Relaxed structures: Fm-3m KBr(110) on F-43m CdTe(110)

1 cell of KBr(110) on 1 of CdTe(110), with [1-10] along [1-10]; the film is strained by −0.3% and −0.3% in the plane and +0.3% along its normal. The learned potential PET-MAD placed the film on the substrate, for up to three pairs of terminations. DFT then relaxed up to 6 Å on each side of the interface, with the rest of the substrate held and the rest of the film rigid, and the same atoms of each slab alone.

The interface (8 Br, 10 Cd, 8 K and 10 Te atoms), relaxed in r2SCAN+rVV10:
36
Lattice="4.6152 0 0 0 6.5269 0 0 0 53.76" pbc="T T F"
Te 4.613 5.041 7.06
Cd 2.304 3.733 7.867
Cd 4.614 6.459 9.48
Te 2.305 1.579 9.608
Cd 2.308 3.264 11.871
Te 0 4.895 11.871
Cd 0 0 14.178
Te 2.308 1.632 14.178
Cd 2.308 3.264 16.486
Te 0 4.895 16.486
Cd 0 0 18.794
Te 2.308 1.632 18.794
Cd 2.308 3.264 21.101
Te 0 4.895 21.101
Cd 0 0 23.409
Te 2.308 1.632 23.409
Cd 2.314 3.231 25.738
Te 0.005 4.869 25.698
Cd 0.012 0.173 27.786
Te 2.317 1.749 28.093
Br 0.01 5.732 30.447
K 0.014 2.556 30.578
Br 2.322 2.541 32.844
K 2.315 5.809 32.759
K 0.012 2.549 35.127
Br 0.012 5.813 35.127
Br 2.32 2.549 37.449
K 2.32 5.813 37.449
K 0.012 2.549 39.771
Br 0.012 5.813 39.771
Br 2.32 2.549 42.092
K 2.32 5.813 42.092
Br 0.01 5.814 44.423
K 0.018 2.549 44.458
K 2.313 5.807 46.638
Br 2.332 2.545 46.7

The strained slab of Fm-3m KBr(110) alone (8 Br and 8 K atoms), relaxed in r2SCAN+rVV10:
16
Lattice="4.6152 0 0 0 6.5269 0 0 0 30.24" pbc="T T F"
Br 0.021 5.808 7.031
K 0.008 2.542 7.092
Br 2.317 2.548 9.306
K 2.323 5.81 9.271
K 0.012 2.549 11.636
Br 0.012 5.813 11.636
Br 2.32 2.549 13.958
K 2.32 5.813 13.958
K 0.012 2.549 16.28
Br 0.012 5.813 16.28
Br 2.32 2.549 18.601
K 2.32 5.813 18.601
Br 0.01 5.814 20.932
K 0.018 2.549 20.967
K 2.313 5.807 23.147
Br 2.332 2.545 23.209
